Relaxed structures from a DFT study of interstitial Fe inside the layer in free-standing monolayer 2H-WSe2

They can include metastable forms and reference structures, such as a clean host or a free molecule. Learned potentials proposed many of the starting structures, and made any amorphous part.

A slab (FeSe72W36, charge +1, net moment 3 μB), relaxed in HSE06:
109
Lattice="19.7233 0 0 -9.8616 17.0809 0 0 0 19" pbc="T T F"
Se -1.643 4.93 7.736
Se -8.057 16.039 7.736
Se 4.771 16.039 7.736
Se 3.311 1.892 7.839
Se 6.586 1.901 7.834
Se 9.851 1.901 7.834
Se 13.126 1.892 7.839
Se 4.936 4.747 7.841
Se 8.218 4.748 7.835
Se 11.5 4.747 7.841
Se 1.651 4.768 7.839
Se 14.786 4.768 7.839
Se -3.303 7.641 7.837
Se 0.016 7.641 7.837
Se 3.296 7.6 7.834
Se 6.578 7.589 7.835
Se 9.859 7.589 7.835
Se 13.141 7.6 7.834
Se -4.924 10.442 7.829
Se 1.637 10.442 7.829
Se 4.928 10.427 7.834
Se 8.218 10.432 7.842
Se 11.509 10.427 7.834
Se -1.643 10.451 7.832
Se -6.539 13.246 7.837
Se 3.252 13.247 7.837
Se -3.276 13.278 7.832
Se -0.011 13.279 7.832
Se 6.558 13.267 7.839
Se 9.879 13.267 7.839
Se -4.879 16.121 7.837
Se -1.643 16.124 7.829
Se 1.593 16.121 7.837
Se 0.021 1.91 7.887
Se 16.416 1.91 7.887
Se 8.219 16.108 7.887
W 6.602 0.002 9.5
W 9.835 0.002 9.5
Fe 18.081 0.949 9.498
W 4.946 2.841 9.5
W 11.491 2.841 9.5
W 1.695 2.876 9.5
W 8.218 2.853 9.5
W 14.742 2.876 9.5
W -1.643 3.234 9.5
W -3.28 5.748 9.5
W -0.007 5.748 9.5
W 3.29 5.709 9.5
W 6.579 5.696 9.5
W 9.857 5.696 9.5
W 13.147 5.709 9.5
W 4.936 8.537 9.5
W 8.218 8.535 9.5
W 11.5 8.537 9.5
W -1.643 8.569 9.5
W 1.659 8.562 9.5
W 14.777 8.562 9.5
W -3.284 11.389 9.5
W -0.003 11.389 9.5
W 3.276 11.363 9.5
W 6.562 11.377 9.5
W 9.874 11.377 9.5
W 13.161 11.363 9.5
W -8.167 14.212 9.5
W -4.906 14.219 9.5
W -1.643 14.23 9.5
W 1.619 14.22 9.5
W 4.88 14.213 9.5
W 8.218 14.175 9.5
W -9.525 16.887 9.5
W 6.24 16.887 9.5
W -6.53 17.047 9.5
W 3.244 17.048 9.5
Se 0.02 1.909 11.112
Se 16.416 1.91 11.111
Se 8.219 16.109 11.111
Se 3.311 1.892 11.161
Se 6.586 1.901 11.167
Se 9.851 1.901 11.167
Se 13.126 1.892 11.161
Se 4.936 4.747 11.159
Se 8.218 4.748 11.165
Se 11.501 4.747 11.159
Se 1.651 4.767 11.161
Se 14.786 4.767 11.161
Se -3.303 7.641 11.163
Se 0.016 7.641 11.163
Se 3.295 7.599 11.167
Se 6.578 7.589 11.165
Se 9.859 7.589 11.165
Se 13.141 7.599 11.167
Se -4.924 10.442 11.171
Se 1.638 10.442 11.171
Se 4.928 10.427 11.167
Se 8.218 10.433 11.159
Se 11.508 10.427 11.167
Se -1.643 10.451 11.169
Se -6.539 13.247 11.164
Se 3.253 13.247 11.163
Se -3.276 13.278 11.169
Se -0.011 13.279 11.169
Se 6.558 13.268 11.161
Se 9.878 13.268 11.161
Se -4.88 16.121 11.164
Se -1.643 16.124 11.171
Se 1.593 16.121 11.163
Se -1.643 4.93 11.263
Se -8.057 16.039 11.264
Se 4.771 16.04 11.263

A slab (FeSe72W36, charge +1, net moment 1 μB), relaxed in HSE06:
109
Lattice="19.7233 0 0 -9.8616 17.0809 0 0 0 19" pbc="T T F"
Se -1.643 4.932 7.732
Se -8.055 16.037 7.732
Se 4.768 16.037 7.732
Se 3.312 1.891 7.839
Se 6.586 1.9 7.834
Se 9.85 1.9 7.834
Se 13.124 1.89 7.839
Se 4.936 4.747 7.842
Se 8.218 4.748 7.836
Se 11.5 4.747 7.842
Se 1.651 4.768 7.839
Se 14.786 4.768 7.839
Se -3.303 7.641 7.838
Se 0.016 7.641 7.838
Se 3.296 7.599 7.834
Se 6.578 7.589 7.836
Se 9.858 7.589 7.836
Se 13.141 7.599 7.834
Se -4.924 10.441 7.83
Se 1.637 10.441 7.83
Se 4.928 10.426 7.834
Se 8.218 10.431 7.842
Se 11.509 10.426 7.834
Se -1.644 10.451 7.832
Se -6.539 13.245 7.838
Se 3.251 13.245 7.838
Se -3.276 13.278 7.832
Se -0.012 13.277 7.832
Se 6.556 13.266 7.839
Se 9.879 13.266 7.839
Se -4.879 16.12 7.838
Se -1.644 16.123 7.83
Se 1.592 16.12 7.838
Se 0.019 1.907 7.896
Se 16.419 1.906 7.896
Se 8.218 16.11 7.896
W 6.602 0.001 9.501
W 9.834 0.001 9.501
Fe 18.079 0.948 9.496
W 4.946 2.84 9.501
W 11.49 2.84 9.501
W 1.697 2.876 9.5
W 8.218 2.852 9.501
W 14.74 2.876 9.5
W -1.642 3.245 9.5
W -3.279 5.747 9.5
W -0.008 5.748 9.5
W 3.29 5.709 9.501
W 6.579 5.695 9.501
W 9.857 5.695 9.501
W 13.147 5.709 9.5
W 4.936 8.536 9.501
W 8.218 8.534 9.501
W 11.5 8.536 9.501
W -1.644 8.569 9.501
W 1.66 8.562 9.501
W 14.777 8.562 9.501
W -3.284 11.388 9.501
W -0.003 11.388 9.501
W 3.275 11.361 9.501
W 6.561 11.376 9.501
W 9.875 11.376 9.501
W 13.161 11.361 9.501
W -8.167 14.213 9.5
W -4.905 14.218 9.501
W -1.644 14.229 9.501
W 1.618 14.218 9.501
W 4.879 14.212 9.5
W 8.218 14.171 9.5
W -9.517 16.882 9.5
W 6.23 16.88 9.5
W -6.531 17.046 9.501
W 3.244 17.046 9.5
Se 0.017 1.907 11.103
Se 16.42 1.906 11.101
Se 8.218 16.111 11.102
Se 3.312 1.891 11.162
Se 6.586 1.9 11.168
Se 9.851 1.9 11.167
Se 13.125 1.891 11.162
Se 4.936 4.747 11.159
Se 8.218 4.748 11.166
Se 11.501 4.747 11.159
Se 1.65 4.768 11.162
Se 14.786 4.767 11.161
Se -3.303 7.641 11.163
Se 0.016 7.641 11.164
Se 3.295 7.599 11.167
Se 6.578 7.589 11.166
Se 9.858 7.589 11.166
Se 13.141 7.599 11.167
Se -4.924 10.441 11.172
Se 1.637 10.441 11.172
Se 4.928 10.426 11.167
Se 8.218 10.432 11.159
Se 11.508 10.426 11.167
Se -1.644 10.451 11.17
Se -6.539 13.246 11.164
Se 3.252 13.245 11.164
Se -3.276 13.278 11.17
Se -0.012 13.277 11.17
Se 6.557 13.266 11.162
Se 9.879 13.267 11.162
Se -4.879 16.12 11.164
Se -1.644 16.123 11.172
Se 1.592 16.12 11.164
Se -1.644 4.931 11.268
Se -8.056 16.038 11.268
Se 4.768 16.037 11.268

A slab (FeSe72W36, net moment 4 μB), relaxed in HSE06:
109
Lattice="19.7233 0 0 -9.8616 17.0809 0 0 0 19" pbc="T T F"
Se 6.565 1.892 7.683
Se 9.863 1.893 7.658
Se 13.161 1.885 7.681
Se -1.637 4.721 7.727
Se 1.639 4.726 7.727
Se 4.923 4.747 7.682
Se 8.215 4.748 7.657
Se 11.508 4.746 7.653
Se 14.802 4.743 7.675
Se -3.284 7.593 7.686
Se -0.001 7.584 7.695
Se 3.281 7.594 7.691
Se 6.567 7.603 7.681
Se 9.858 7.609 7.68
Se 13.152 7.601 7.674
Se -1.65 10.441 7.696
Se 1.645 10.439 7.698
Se -4.947 10.457 7.729
Se 4.939 10.452 7.736
Se -3.306 13.29 7.729
Se -0.001 13.278 7.692
Se 3.302 13.286 7.737
Se -1.646 16.123 7.684
Se 1.649 16.12 7.682
Se 0.003 1.875 7.793
Se 3.272 1.893 7.754
Se 16.459 1.877 7.751
Se 8.211 10.471 7.757
Se 11.499 10.471 7.752
Se -6.59 13.298 7.79
Se 6.567 13.281 7.772
Se -4.942 16.12 7.755
Se 4.953 16.109 7.758
Se 9.864 13.356 8.014
Se -8.234 16.126 7.97
Se 8.276 16.105 8.007
W 9.865 0.002 9.332
W 11.502 2.85 9.319
W 8.224 2.85 9.322
W 6.578 5.696 9.33
W 9.863 5.69 9.318
W 13.146 5.693 9.324
W 6.602 0.004 9.363
W -1.638 2.858 9.433
W 1.637 2.867 9.434
W 4.949 2.868 9.362
W 14.781 2.865 9.355
W 0 5.704 9.375
W 3.293 5.704 9.358
W 16.428 5.701 9.353
W -1.645 8.54 9.353
W 1.638 8.54 9.356
W 4.922 8.527 9.36
W 8.203 8.525 9.36
W 11.516 8.523 9.355
W 14.795 8.53 9.353
W -6.562 11.388 9.434
W -3.277 11.382 9.376
W -0.003 11.382 9.357
W 3.269 11.377 9.382
W 6.548 11.39 9.444
W -4.917 14.217 9.436
W -1.632 14.233 9.36
W 1.628 14.233 9.361
W 4.919 14.209 9.444
W 3.266 17.076 9.361
W 3.363 0.044 9.457
W 16.365 0.038 9.459
W 9.859 11.307 9.459
W 0.047 0.147 9.622
W 8.026 14.131 9.602
W -8.058 14.204 9.62
Se 6.607 1.917 11.008
Se 9.865 1.907 10.983
Se 13.121 1.914 11.001
Se 8.227 4.743 10.983
Se 11.5 4.742 10.98
Se -1.661 4.794 11.042
Se 1.659 4.797 11.047
Se 4.953 4.768 11.011
Se 14.771 4.765 11.006
Se -3.287 7.591 11.015
Se -0.004 7.604 11.024
Se 3.28 7.592 11.021
Se 6.566 7.565 11.013
Se 9.862 7.561 11
Se 13.155 7.564 11.006
Se -4.898 10.399 11.043
Se -1.634 10.427 11.025
Se 1.624 10.426 11.029
Se -3.234 13.271 11.049
Se -0.003 13.278 11.022
Se -1.613 16.139 11.013
Se 1.617 16.138 11.014
Se 3.349 1.981 11.076
Se 16.376 1.974 11.073
Se 11.541 10.348 11.073
Se 4.888 10.394 11.051
Se 8.177 10.352 11.078
Se 3.227 13.269 11.052
Fe 9.837 15.165 11.091
Se -4.829 16.143 11.077
Se 4.835 16.14 11.079
Se 0.001 2.054 11.194
Se -6.438 13.207 11.199
Se 6.421 13.196 11.231
Se 9.886 12.944 11.347
Se -7.938 16.301 11.315
Se 7.938 16.326 11.343

A slab (FeSe72W36, net moment 4 μB), relaxed in HSE06:
109
Lattice="19.7233 0 0 -9.8616 17.0809 0 0 0 19" pbc="T T F"
Se -1.643 4.938 7.733
Se -8.049 16.033 7.718
Se 4.762 16.033 7.718
Se 3.312 1.88 7.842
Se 6.586 1.897 7.835
Se 9.851 1.896 7.835
Se 13.125 1.88 7.841
Se 4.934 4.742 7.842
Se 8.218 4.746 7.837
Se 11.503 4.741 7.843
Se 1.65 4.764 7.843
Se 14.787 4.764 7.843
Se -3.303 7.643 7.837
Se 0.017 7.643 7.837
Se 3.296 7.598 7.835
Se 6.578 7.588 7.837
Se 9.859 7.588 7.837
Se 13.141 7.598 7.835
Se -4.925 10.442 7.83
Se 1.638 10.442 7.83
Se 4.928 10.429 7.834
Se 8.218 10.437 7.845
Se 11.508 10.429 7.834
Se -1.643 10.45 7.832
Se -6.537 13.247 7.84
Se 3.25 13.247 7.84
Se -3.273 13.274 7.83
Se -0.013 13.274 7.83
Se 6.557 13.275 7.841
Se 9.88 13.275 7.841
Se -4.874 16.114 7.836
Se -1.643 16.12 7.83
Se 1.588 16.114 7.837
Se 0.012 1.927 7.894
Se 16.425 1.927 7.894
Se 8.219 16.119 7.898
Fe 18.08 0.928 9.501
W 4.947 2.836 9.5
W 8.218 2.848 9.5
W 11.49 2.835 9.5
W 1.689 2.869 9.5
W 14.747 2.869 9.5
W -1.642 3.245 9.5
W 3.293 5.708 9.5
W 6.577 5.693 9.5
W 9.86 5.694 9.5
W 13.144 5.708 9.5
W -3.275 5.755 9.5
W -0.012 5.755 9.5
W 4.937 8.538 9.5
W 8.218 8.535 9.5
W 11.5 8.538 9.5
W -1.643 8.571 9.5
W 1.66 8.564 9.5
W 14.776 8.564 9.5
W -3.283 11.387 9.5
W -0.004 11.387 9.5
W 3.275 11.362 9.5
W 6.56 11.382 9.5
W 9.877 11.382 9.5
W 13.161 11.362 9.5
W -8.162 14.221 9.5
W -4.898 14.216 9.5
W -1.643 14.225 9.5
W 1.611 14.216 9.5
W 4.875 14.222 9.5
W 8.218 14.174 9.5
W -9.475 16.9 9.5
W 6.189 16.899 9.5
W -6.527 17.022 9.5
W 3.241 17.022 9.5
W -3.257 17.078 9.5
W -0.029 17.078 9.5
Se 0.012 1.927 11.107
Se 16.425 1.927 11.107
Se 8.219 16.118 11.103
Se 3.312 1.88 11.159
Se 6.586 1.897 11.165
Se 9.851 1.896 11.165
Se 13.125 1.88 11.159
Se 4.934 4.742 11.158
Se 8.218 4.746 11.163
Se 11.503 4.741 11.157
Se 1.65 4.765 11.157
Se 14.787 4.764 11.157
Se -3.304 7.643 11.163
Se 0.017 7.643 11.163
Se 3.296 7.598 11.165
Se 6.578 7.588 11.163
Se 9.859 7.588 11.163
Se 13.141 7.598 11.165
Se -4.925 10.442 11.17
Se 1.638 10.442 11.17
Se 4.928 10.429 11.166
Se 8.218 10.437 11.155
Se 11.508 10.429 11.166
Se -1.643 10.45 11.168
Se -6.537 13.247 11.16
Se 3.25 13.247 11.16
Se -3.273 13.274 11.17
Se -0.013 13.274 11.17
Se 6.556 13.275 11.159
Se 9.88 13.275 11.159
Se -4.874 16.114 11.164
Se -1.643 16.12 11.17
Se 1.588 16.114 11.163
Se -1.643 4.939 11.267
Se -8.049 16.033 11.282
Se 4.762 16.033 11.282

A slab (FeSe72W36, net moment 2 μB), relaxed in HSE06:
109
Lattice="19.7233 0 0 -9.8616 17.0809 0 0 0 19" pbc="T T F"
Se 6.565 1.89 7.69
Se 9.862 1.896 7.666
Se 13.158 1.89 7.689
Se -1.641 4.734 7.716
Se 1.642 4.734 7.716
Se 4.926 4.744 7.68
Se 8.217 4.746 7.665
Se 11.506 4.746 7.664
Se 14.797 4.744 7.679
Se -3.284 7.593 7.682
Se 0.001 7.587 7.685
Se 3.285 7.593 7.683
Se 6.572 7.598 7.682
Se 9.862 7.607 7.691
Se 13.151 7.598 7.681
Se -4.939 10.446 7.726
Se -1.646 10.439 7.687
Se 1.647 10.438 7.687
Se 4.94 10.446 7.727
Se -3.291 13.286 7.718
Se 0 13.28 7.683
Se 3.291 13.286 7.718
Se -1.647 16.129 7.684
Se 1.647 16.128 7.684
Se 0.001 1.901 7.763
Se 3.272 1.88 7.755
Se 16.452 1.88 7.754
Se 8.22 10.468 7.761
Se 11.504 10.467 7.76
Se -6.559 13.275 7.764
Se 6.561 13.276 7.765
Se -4.948 16.121 7.757
Se 4.948 16.121 7.756
Se 9.861 13.347 8.041
Se -8.247 16.111 7.99
Se 8.248 16.111 7.989
W 9.862 0.003 9.336
W 8.223 2.85 9.33
W 11.501 2.85 9.33
W 6.577 5.693 9.334
W 9.862 5.689 9.329
W 13.147 5.693 9.333
W -1.64 8.54 9.346
W 1.64 8.54 9.347
W 0 11.382 9.347
W 6.597 -0.001 9.367
W 13.127 -0.001 9.366
W -1.639 2.877 9.422
W 1.639 2.877 9.423
W 4.944 2.868 9.362
W 14.78 2.868 9.361
W -3.295 5.704 9.351
W 0 5.708 9.365
W 3.295 5.704 9.352
W -4.923 8.524 9.354
W 4.924 8.525 9.356
W 8.203 8.522 9.366
W 11.52 8.522 9.365
W -6.544 11.381 9.434
W -3.268 11.379 9.37
W 3.269 11.379 9.37
W 6.544 11.382 9.435
W -4.896 14.212 9.427
W -1.626 14.234 9.354
W 1.626 14.234 9.354
W 4.897 14.212 9.427
W 3.357 0.034 9.462
W 16.367 0.034 9.461
W 9.862 11.298 9.47
W 0 0.193 9.602
W -8 14.157 9.622
W 8 14.159 9.623
Fe 9.863 15.106 10.755
Se 6.6 1.914 11.011
Se 9.862 1.905 10.992
Se 13.124 1.914 11.01
Se 8.224 4.742 10.991
Se 11.501 4.742 10.991
Se -1.659 4.803 11.038
Se 1.659 4.803 11.039
Se 4.947 4.766 11.012
Se 14.776 4.766 11.011
Se -3.279 7.592 11.014
Se 0 7.606 11.016
Se 3.279 7.592 11.015
Se 6.563 7.564 11.015
Se 9.862 7.562 11.009
Se 13.161 7.564 11.014
Se -4.882 10.392 11.042
Se -1.626 10.426 11.018
Se 1.626 10.426 11.019
Se 4.883 10.392 11.043
Se -3.218 13.267 11.043
Se 0 13.276 11.015
Se 3.218 13.268 11.044
Se -1.615 16.135 11.015
Se 1.616 16.135 11.015
Se 3.338 1.974 11.07
Se 16.385 1.974 11.069
Se 8.173 10.353 11.081
Se 11.551 10.353 11.081
Se -4.842 16.134 11.078
Se 4.843 16.135 11.077
Se 0 2.082 11.183
Se -6.39 13.195 11.205
Se 6.391 13.195 11.207
Se 9.861 12.965 11.336
Se -8.011 16.312 11.304
Se 8.011 16.309 11.3

A slab (FeSe72W36, charge -1, net moment 1 μB), relaxed in r2SCAN+rVV10:
109
Lattice="19.7951 0 0 -9.8975 17.143 0 0 0 19" pbc="T T F"
Se -6.464 13.256 7.588
Se 6.6 1.902 7.718
Se 9.912 1.901 7.717
Se 14.855 4.744 7.735
Se -1.654 4.76 7.75
Se 1.644 4.768 7.736
Se 4.945 4.767 7.704
Se 8.256 4.757 7.704
Se 11.558 4.751 7.717
Se -3.296 7.611 7.714
Se -0.004 7.619 7.713
Se 3.29 7.624 7.707
Se 6.592 7.619 7.703
Se 9.901 7.618 7.717
Se 13.198 7.61 7.718
Se -4.936 10.45 7.713
Se -1.644 10.473 7.705
Se 1.648 10.48 7.713
Se 4.941 10.478 7.736
Se -3.27 13.336 7.714
Se 0.009 13.335 7.714
Se 3.299 13.339 7.75
Se -1.641 16.194 7.719
Se 1.669 16.192 7.736
Se -0.005 1.935 7.779
Se 3.287 1.912 7.778
Se 13.221 1.891 7.751
Se 16.519 1.872 7.803
Se 8.236 10.484 7.777
Se 11.521 10.483 7.753
Se 6.569 13.323 7.778
Se -4.967 16.21 7.754
Se 4.988 16.187 7.803
Se 9.85 13.32 7.898
Se -8.259 16.239 7.898
Se 8.309 16.155 7.983
W -8.068 14.183 9.339
W 6.613 0 9.39
W 9.904 0.001 9.387
W 1.636 2.908 9.444
W 4.969 2.887 9.387
W 8.257 2.857 9.375
W 11.553 2.854 9.39
W 14.852 2.862 9.425
W -3.305 5.728 9.397
W -0.001 5.738 9.397
W 3.304 5.731 9.379
W 6.6 5.713 9.365
W 9.902 5.707 9.374
W 13.199 5.708 9.386
W 8.232 8.539 9.386
W -4.939 8.556 9.381
W -1.649 8.575 9.377
W 1.642 8.576 9.376
W 4.937 8.558 9.379
W 11.554 8.559 9.39
W -6.572 11.412 9.377
W -3.285 11.42 9.371
W -0.003 11.427 9.377
W 3.278 11.417 9.397
W 6.547 11.415 9.444
W -4.92 14.271 9.378
W -1.631 14.285 9.382
W 1.634 14.284 9.397
W 3.298 17.136 9.425
W 3.343 0.047 9.479
W 16.487 0.005 9.507
W -1.643 2.894 9.452
W 9.879 11.368 9.479
W 4.92 14.261 9.452
W 0.024 0.207 9.611
W 8.08 14.161 9.61
Fe 10.267 15.024 10.567
Se 6.616 1.913 11.046
Se 9.897 1.908 11.048
Se 4.963 4.787 11.043
Se 8.25 4.761 11.033
Se 11.545 4.761 11.047
Se 3.289 7.625 11.044
Se 6.583 7.594 11.043
Se 9.899 7.6 11.046
Se 13.204 7.609 11.05
Se -4.927 10.46 11.04
Se -1.649 10.476 11.043
Se -3.274 13.323 11.041
Se 13.187 1.911 11.075
Se 16.484 1.944 11.125
Se 3.35 1.999 11.087
Se -1.66 4.823 11.079
Se 1.664 4.828 11.072
Se 14.841 4.779 11.068
Se -3.295 7.632 11.054
Se -0.003 7.642 11.051
Se 4.899 10.43 11.072
Se 8.191 10.385 11.086
Se 11.588 10.44 11.072
Se 1.628 10.468 11.051
Se -6.526 13.291 11.066
Se -0.009 13.323 11.054
Se 3.241 13.311 11.079
Se -4.897 16.173 11.073
Se -1.637 16.189 11.051
Se 1.632 16.187 11.068
Se 4.909 16.181 11.125
Se -0.009 2.097 11.207
Se 6.427 13.244 11.206
Se 8.2 16.218 11.232
Se 9.607 13.034 11.412
Se -8.134 16.59 11.412

A slab (FeSe72W36, charge -1, net moment 3 μB), relaxed in r2SCAN+rVV10:
109
Lattice="19.7951 0 0 -9.8975 17.143 0 0 0 19" pbc="T T F"
Se -0.003 2.036 7.72
Se -6.488 13.262 7.72
Se 6.487 13.264 7.73
Se 3.293 1.908 7.817
Se 6.592 1.898 7.793
Se 9.899 1.905 7.784
Se 13.205 1.895 7.796
Se 16.504 1.899 7.822
Se -1.662 4.788 7.797
Se 1.661 4.791 7.794
Se 4.953 4.763 7.784
Se 8.25 4.76 7.783
Se 11.545 4.759 7.782
Se 14.842 4.759 7.784
Se -3.297 7.621 7.773
Se -0.001 7.626 7.773
Se 3.295 7.624 7.772
Se 6.599 7.62 7.785
Se 9.896 7.629 7.797
Se 13.194 7.617 7.784
Se -4.931 10.454 7.798
Se -1.643 10.47 7.774
Se 1.64 10.47 7.774
Se 4.926 10.455 7.799
Se 8.243 10.492 7.825
Se 11.546 10.49 7.822
Se -3.268 13.325 7.794
Se 0.001 13.324 7.772
Se 3.269 13.323 7.798
Se -4.95 16.178 7.818
Se -1.647 16.189 7.785
Se 1.651 16.188 7.786
Se 4.958 16.174 7.825
Se 9.9 13.379 8.005
Se -8.257 16.192 7.962
Se 8.279 16.18 7.991
W 9.899 -0.001 9.448
W 8.246 2.856 9.448
W 11.549 2.857 9.449
W 3.314 5.74 9.448
W 6.601 5.714 9.447
W 9.899 5.712 9.448
W 13.193 5.712 9.447
W 16.479 5.737 9.449
W -1.648 8.572 9.443
W 1.645 8.572 9.443
W -0.001 11.421 9.444
W -1.621 14.28 9.448
W 3.343 0.028 9.504
W 16.456 0.026 9.514
W 0.017 0.367 9.541
W -1.628 2.901 9.478
W 1.622 2.905 9.474
W 4.956 2.872 9.46
W 14.842 2.869 9.463
W 0 5.745 9.45
W -4.937 8.548 9.45
W 4.933 8.55 9.451
W 8.234 8.567 9.463
W 11.558 8.565 9.462
W -6.548 11.423 9.481
W -3.27 11.412 9.452
W 3.267 11.409 9.455
W 6.537 11.424 9.487
W 9.899 11.378 9.516
W -7.912 14.128 9.538
W -4.922 14.228 9.476
W 4.918 14.225 9.486
W 1.622 14.279 9.451
W -3.283 17.136 9.461
W 3.287 17.131 9.464
W 7.915 14.108 9.551
Fe 9.896 15.233 10.048
Se 3.312 1.95 11.14
Se 6.605 1.906 11.118
Se 9.898 1.905 11.11
Se 13.19 1.904 11.119
Se 16.484 1.947 11.146
Se -1.665 4.819 11.118
Se 1.665 4.819 11.117
Se 4.956 4.776 11.117
Se 8.25 4.759 11.111
Se 11.545 4.759 11.112
Se 14.838 4.774 11.119
Se -3.291 7.624 11.12
Se -0.001 7.634 11.115
Se 3.288 7.624 11.12
Se 6.589 7.606 11.12
Se 9.896 7.61 11.117
Se 13.203 7.606 11.119
Se -4.904 10.434 11.122
Se 4.898 10.431 11.127
Se 8.214 10.446 11.146
Se 11.578 10.445 11.146
Se -1.635 10.464 11.117
Se 1.63 10.463 11.119
Se -3.241 13.315 11.12
Se -0.001 13.318 11.121
Se 3.236 13.311 11.127
Se -4.905 16.175 11.139
Se -1.634 16.186 11.117
Se 1.634 16.186 11.119
Se 4.906 16.172 11.145
Se 9.891 13.228 11.249
Se 8.159 16.245 11.243
Se -8.157 16.251 11.23
Se 0 2.111 11.268
Se -6.421 13.228 11.27
Se 6.411 13.222 11.28

A slab (FeSe72W36, charge -1, net moment 3 μB), relaxed in r2SCAN+rVV10:
109
Lattice="19.7951 0 0 -9.8975 17.143 0 0 0 19" pbc="T T F"
Se -0.001 2.036 7.721
Se -6.489 13.265 7.725
Se 6.489 13.265 7.73
Se 3.293 1.906 7.819
Se 6.591 1.898 7.794
Se 9.898 1.906 7.784
Se 13.205 1.897 7.795
Se 16.504 1.903 7.821
Se -1.661 4.79 7.796
Se 1.661 4.791 7.795
Se 4.953 4.763 7.784
Se 8.25 4.761 7.782
Se 11.546 4.761 7.782
Se 14.842 4.762 7.784
Se -3.296 7.624 7.773
Se 0 7.628 7.773
Se 3.295 7.624 7.772
Se 6.6 7.621 7.784
Se 9.897 7.63 7.797
Se 13.194 7.62 7.784
Se -4.93 10.456 7.798
Se -1.642 10.471 7.774
Se 1.641 10.471 7.774
Se 4.928 10.456 7.799
Se 8.245 10.493 7.825
Se 11.548 10.493 7.824
Se -3.269 13.326 7.796
Se 0 13.326 7.772
Se 3.27 13.325 7.798
Se -4.953 16.178 7.821
Se -1.648 16.19 7.785
Se 1.65 16.189 7.786
Se 4.956 16.176 7.825
Se 9.898 13.383 8.009
Se -8.264 16.191 7.973
Se 8.273 16.185 7.985
W 9.898 0 9.448
W 8.246 2.857 9.448
W 11.55 2.858 9.448
W -3.315 5.739 9.449
W 3.315 5.74 9.448
W 6.602 5.715 9.447
W 9.898 5.713 9.448
W 13.193 5.714 9.447
W -1.647 8.573 9.443
W 1.646 8.573 9.443
W 0 11.423 9.444
W -1.621 14.281 9.449
W 3.342 0.03 9.508
W 16.455 0.029 9.513
W 0.007 0.367 9.544
W -1.626 2.903 9.477
W 1.625 2.904 9.476
W 4.956 2.873 9.461
W 14.841 2.872 9.462
W 0 5.746 9.45
W -4.936 8.551 9.45
W 4.935 8.551 9.451
W 8.235 8.567 9.462
W 11.559 8.567 9.462
W -6.545 11.425 9.484
W -3.269 11.413 9.453
W 3.268 11.412 9.455
W 6.541 11.424 9.487
W 9.898 11.379 9.517
W -7.914 14.126 9.544
W -4.921 14.228 9.48
W 4.92 14.227 9.484
W 1.622 14.28 9.451
W -3.285 17.136 9.462
W 3.286 17.134 9.463
W 7.914 14.118 9.551
Fe 9.897 15.234 10.061
Se 6.605 1.907 11.118
Se 9.898 1.907 11.11
Se 13.19 1.906 11.119
Se 3.313 1.951 11.143
Se 16.483 1.951 11.145
Se -1.665 4.821 11.118
Se 1.665 4.821 11.117
Se 4.957 4.777 11.117
Se 8.25 4.761 11.111
Se 11.545 4.761 11.111
Se 14.838 4.777 11.118
Se -3.29 7.625 11.12
Se -0.001 7.636 11.115
Se 3.289 7.625 11.12
Se 6.59 7.607 11.119
Se 9.897 7.611 11.116
Se 13.204 7.607 11.119
Se -4.903 10.435 11.124
Se 4.9 10.433 11.126
Se 8.215 10.446 11.147
Se 11.579 10.446 11.147
Se -1.633 10.465 11.117
Se 1.631 10.465 11.118
Se -3.24 13.315 11.122
Se -0.001 13.319 11.121
Se 3.237 13.313 11.125
Se -4.905 16.176 11.142
Se -1.634 16.187 11.118
Se 1.634 16.187 11.119
Se 4.905 16.174 11.145
Se -8.156 16.254 11.238
Se 8.157 16.251 11.244
Se 0.001 2.113 11.269
Se -6.418 13.227 11.274
Se 6.413 13.224 11.279
Se 9.894 13.227 11.254
